Relaxed structures from a DFT study of these cases:
- MoCl5 adsorbed on a full inhibitor layer of methanesulfonic acid (bound by MeSO3H → CH3SO3* + ½ H2; 5.9 per nm²) on bare Mo(110)
- the reaction [CH3O3S]* + MoCl5 → Cl* + [CH3O3S]MoCl4* at a full inhibitor layer of methanesulfonic acid (bound by MeSO3H → CH3SO3* + ½ H2; 5.9 per nm²) on bare Mo(110)
- the reaction MoCl5 → MoCl4* + Cl* at a full inhibitor layer of methanesulfonic acid (bound by MeSO3H → CH3SO3* + ½ H2; 5.9 per nm²) on bare Mo(110)
- MoCl5 adsorbed on a full inhibitor layer of methanesulfonic acid (bound by MeSO3H → CH3SO3* + ½ H2; 5.9 per nm²), less one molecule per cell, on bare Mo(110)
- the reaction [CH3O3S]* + MoCl5 → Cl* + [CH3O3S]MoCl4* at a full inhibitor layer of methanesulfonic acid (bound by MeSO3H → CH3SO3* + ½ H2; 5.9 per nm²), less one molecule per cell, on bare Mo(110)
- the reaction MoCl5 → MoCl4* + Cl* at a full inhibitor layer of methanesulfonic acid (bound by MeSO3H → CH3SO3* + ½ H2; 5.9 per nm²), less one molecule per cell, on bare Mo(110)

They can include metastable forms and reference structures, such as a clean host or a free molecule. Learned potentials proposed many of the starting structures, and made any amorphous part.

A slab (C8H24Mo88O24S8), relaxed in r2SCAN+rVV10 with the first 44 atoms held:
152
Lattice="12.9631 0 0 -6.1003 11.8623 0 0 0 25" pbc="T T F"
Mo 6.482 0 6
Mo 9.15 0.539 6
Mo 11.819 1.078 6
Mo 1.525 1.618 6
Mo 4.194 2.157 6
Mo 6.863 2.696 6
Mo 9.532 3.235 6
Mo -0.762 3.774 6
Mo 1.906 4.314 6
Mo 4.575 4.853 6
Mo 7.244 5.392 6
Mo -3.05 5.931 6
Mo -0.381 6.47 6
Mo 2.288 7.01 6
Mo 4.957 7.549 6
Mo 7.625 8.088 6
Mo -2.669 8.627 6
Mo 0 9.166 6
Mo 2.669 9.706 6
Mo 5.338 10.245 6
Mo -4.957 10.784 6
Mo -2.288 11.323 6
Mo 0 0 8.223
Mo 2.669 0.539 8.223
Mo 5.338 1.078 8.223
Mo 8.007 1.618 8.223
Mo 10.676 2.157 8.223
Mo 0.381 2.696 8.223
Mo 3.05 3.235 8.223
Mo 5.719 3.774 8.223
Mo 8.388 4.314 8.223
Mo -1.906 4.853 8.223
Mo 0.763 5.392 8.223
Mo 3.431 5.931 8.223
Mo 6.1 6.47 8.223
Mo 8.769 7.01 8.223
Mo -1.525 7.549 8.223
Mo 1.144 8.088 8.223
Mo 3.813 8.627 8.223
Mo 6.482 9.166 8.223
Mo -3.813 9.706 8.223
Mo -1.144 10.245 8.223
Mo 1.525 10.784 8.223
Mo 4.194 11.323 8.223
Mo 4.2 2.156 10.425
Mo 1.892 4.29 10.45
Mo 4.556 4.852 10.434
Mo 7.247 5.398 10.443
Mo 4.955 7.567 10.43
Mo 7.623 8.081 10.445
Mo -2.67 8.615 10.444
Mo 5.331 10.255 10.447
Mo -2.283 11.322 10.448
Mo 6.493 0.003 10.461
Mo 9.163 0.548 10.463
Mo 11.808 1.08 10.47
Mo 1.52 1.609 10.46
Mo 6.861 2.703 10.466
Mo 9.543 3.244 10.466
Mo -0.767 3.764 10.48
Mo -3.03 5.935 10.455
Mo -0.386 6.467 10.466
Mo 2.284 7.014 10.464
Mo 0.006 9.151 10.465
Mo 2.674 9.717 10.456
Mo -4.969 10.774 10.455
Mo 3.443 5.93 12.515
Mo 2.738 0.507 12.558
Mo 5.328 1.045 12.627
Mo 7.977 1.675 12.606
Mo 0.371 2.639 12.641
Mo 3.053 3.209 12.609
Mo 5.69 3.748 12.604
Mo 8.422 4.403 12.592
Mo 0.798 5.374 12.595
Mo 6.048 6.436 12.569
Mo 8.736 7.08 12.615
Mo 3.827 8.644 12.617
Mo 6.473 9.165 12.604
Mo -3.844 9.715 12.561
Mo -1.124 10.169 12.573
Mo 1.531 10.839 12.616
Mo 6.856 11.846 12.623
Mo 10.661 2.176 12.694
Mo -1.89 4.85 12.699
Mo -1.537 7.541 12.687
Mo 1.162 8.065 12.66
Mo 4.196 11.332 12.689
O -3.499 10.95 14.414
O 3.822 8.446 14.741
O 5.376 0.714 14.844
O 7.716 1.988 14.756
O 2.943 3.571 14.803
O 5.901 3.649 14.788
O 8.246 4.364 14.779
O 1.118 5.226 14.758
O 6.116 6.515 14.757
O -1.842 7.419 14.824
O 8.401 7.375 14.752
O 6.511 8.93 14.784
O -0.987 10.152 14.825
O 1.268 11.073 14.788
O -5.729 11.777 14.823
O 10.458 2.041 14.887
O 0.605 2.844 14.899
O -1.695 5.005 14.896
O 1.414 8.156 14.905
O 4.362 11.477 14.889
S 7.287 3.326 15.188
S 1.568 3.909 15.233
S 7.014 7.602 15.193
S -0.129 11.273 15.221
S -4.501 11.299 15.484
H 2.76 1.501 15.593
S 2.705 8.058 15.631
S 10.341 0.829 15.739
S -1.922 6.227 15.717
C 2.382 0.777 16.311
H -0.426 1.415 16.343
H 0.361 6.545 16.313
O 2.93 6.794 16.292
O -4.682 10.282 16.478
H 2.574 10.268 16.453
O 9.197 0.784 16.622
O -3.074 6.141 16.572
C -0.581 6.478 16.841
H 3.2 0.333 16.872
C 11.718 0.927 16.855
C 7.289 3.31 16.941
C 7.018 7.538 16.943
C 2.723 9.287 16.894
H 1.652 1.207 16.993
C 1.66 4.026 16.989
C -0.037 11.293 16.981
H 6.93 0.037 17.246
H 2.055 5.015 17.211
H 7.585 6.65 17.214
H 5.886 11.783 17.173
H 6.574 2.556 17.264
H 8.295 3.059 17.266
H 2.339 3.255 17.341
H 6.987 4.301 17.275
H -0.821 7.42 17.332
H 5.978 7.48 17.262
H 7.513 8.433 17.305
H 0.091 10.266 17.314
H 0.661 3.884 17.394
H 3.707 9.226 17.356
H -0.958 11.708 17.38
H -0.603 5.673 17.572
H 1.955 9.034 17.625
H 11.362 1.52 17.696

A slab (C8Cl5H24Mo89O24S8, net moment 2.5 μB), relaxed in r2SCAN+rVV10 with the first 44 atoms held:
158
Lattice="12.9631 0 0 -6.1003 11.8623 0 0 0 27.5" pbc="T T F"
Mo 6.482 0 6
Mo 9.15 0.539 6
Mo 11.819 1.078 6
Mo 1.525 1.618 6
Mo 4.194 2.157 6
Mo 6.863 2.696 6
Mo 9.532 3.235 6
Mo -0.762 3.774 6
Mo 1.906 4.314 6
Mo 4.575 4.853 6
Mo 7.244 5.392 6
Mo -3.05 5.931 6
Mo -0.381 6.47 6
Mo 2.288 7.01 6
Mo 4.957 7.549 6
Mo 7.625 8.088 6
Mo -2.669 8.627 6
Mo 0 9.166 6
Mo 2.669 9.706 6
Mo 5.338 10.245 6
Mo -4.957 10.784 6
Mo -2.288 11.323 6
Mo 0 0 8.223
Mo 2.669 0.539 8.223
Mo 5.338 1.078 8.223
Mo 8.007 1.618 8.223
Mo 10.676 2.157 8.223
Mo 0.381 2.696 8.223
Mo 3.05 3.235 8.223
Mo 5.719 3.774 8.223
Mo 8.388 4.314 8.223
Mo -1.906 4.853 8.223
Mo 0.763 5.392 8.223
Mo 3.431 5.931 8.223
Mo 6.1 6.47 8.223
Mo 8.769 7.01 8.223
Mo -1.525 7.549 8.223
Mo 1.144 8.088 8.223
Mo 3.813 8.627 8.223
Mo 6.482 9.166 8.223
Mo -3.813 9.706 8.223
Mo -1.144 10.245 8.223
Mo 1.525 10.784 8.223
Mo 4.194 11.323 8.223
Mo 1.527 1.612 10.439
Mo 4.194 2.156 10.428
Mo 4.569 4.864 10.435
Mo 7.265 5.396 10.443
Mo -3.035 5.953 10.439
Mo -0.374 6.493 10.446
Mo 4.972 7.564 10.42
Mo -2.678 8.609 10.443
Mo -2.295 11.309 10.443
Mo 9.155 0.524 10.451
Mo 11.81 1.088 10.495
Mo 6.863 2.695 10.451
Mo 9.54 3.231 10.472
Mo -0.761 3.766 10.482
Mo 1.912 4.307 10.463
Mo 2.299 7.022 10.451
Mo 7.631 8.091 10.468
Mo -0.013 9.147 10.468
Mo 2.669 9.701 10.454
Mo 5.332 10.255 10.457
Mo -4.971 10.782 10.466
Mo 0.379 11.855 10.461
Mo 2.719 0.573 12.564
Mo 5.325 1.042 12.61
Mo 7.971 1.665 12.588
Mo 3.028 3.247 12.593
Mo 5.741 3.737 12.559
Mo 8.421 4.383 12.615
Mo -1.85 4.869 12.563
Mo 0.812 5.464 12.565
Mo 3.502 5.966 12.591
Mo 6.068 6.434 12.572
Mo 3.82 8.656 12.604
Mo 6.475 9.14 12.633
Mo -3.835 9.7 12.63
Mo -1.215 10.159 12.585
Mo 1.496 10.841 12.605
Mo -6.066 11.82 12.632
Mo 10.635 2.075 12.688
Mo 0.437 2.689 12.672
Mo 8.766 7.041 12.654
Mo 1.165 8.08 12.668
Mo 4.151 11.368 12.666
Mo -1.512 7.473 12.769
Cl -1.225 3.381 14.415
O 3.41 4.646 14.386
O 10.274 0.71 14.675
O 7.754 1.941 14.706
O 1.772 2.967 14.683
O 5.903 3.58 14.696
O 6.089 6.436 14.748
O 3.717 9.104 14.735
O 2.693 0.463 14.782
O 5.405 0.754 14.794
O 1.074 5.317 14.793
O 8.401 7.204 14.845
O 1.44 8.27 14.771
O 6.534 8.834 14.813
O -3.964 9.961 14.816
O -1.14 10.221 14.784
O 1.168 10.993 14.759
O -5.757 11.674 14.81
O 8.224 4.305 14.856
O -1.454 7.194 14.857
S 2.118 4.347 15.128
S 7.26 3.246 15.198
S 7.002 7.49 15.228
S -4.382 11.319 15.224
S -0.206 11.283 15.206
S 2.739 8.267 15.5
O 3.268 6.96 15.786
S 10.02 0.906 16.165
S -1.26 6.783 16.289
O -1.643 5.363 16.42
O 10.138 2.338 16.476
H 5.146 10.845 16.536
O 8.786 0.328 16.628
H 12.232 0.474 16.748
C 2.538 4.406 16.831
O 0.034 7.115 16.812
H -3.422 7.468 16.827
H 2.292 10.133 16.847
C 7.019 3.058 16.916
H 3.42 5.036 16.884
H -2.22 8.792 16.914
H 6.212 2.331 16.998
C 6.898 7.453 16.973
C 2.482 9.079 17.028
C -4.378 11.328 16.978
C -0.208 11.274 16.96
C 5.188 11.851 16.956
H 2.723 3.386 17.154
H 5.838 7.495 17.221
C -2.435 7.754 17.166
H 6.741 0.001 17.302
H 1.49 0.479 17.313
H 6.726 4.02 17.325
H 7.364 6.531 17.327
H -0.117 10.238 17.283
H -5.144 10.635 17.32
H -3.395 11.004 17.31
H -1.154 11.704 17.284
H 7.935 2.709 17.383
H 1.697 4.834 17.374
H 7.43 8.312 17.375
Cl 0.098 2.683 17.48
H 1.656 8.56 17.514
H 3.399 8.956 17.603
H 11.066 0.019 18.022
Mo -1.951 3.829 18.022
H -2.301 7.538 18.225
Cl 8.977 5.044 18.419
Cl -0.807 5.238 19.469
Cl 10.403 2.209 19.577
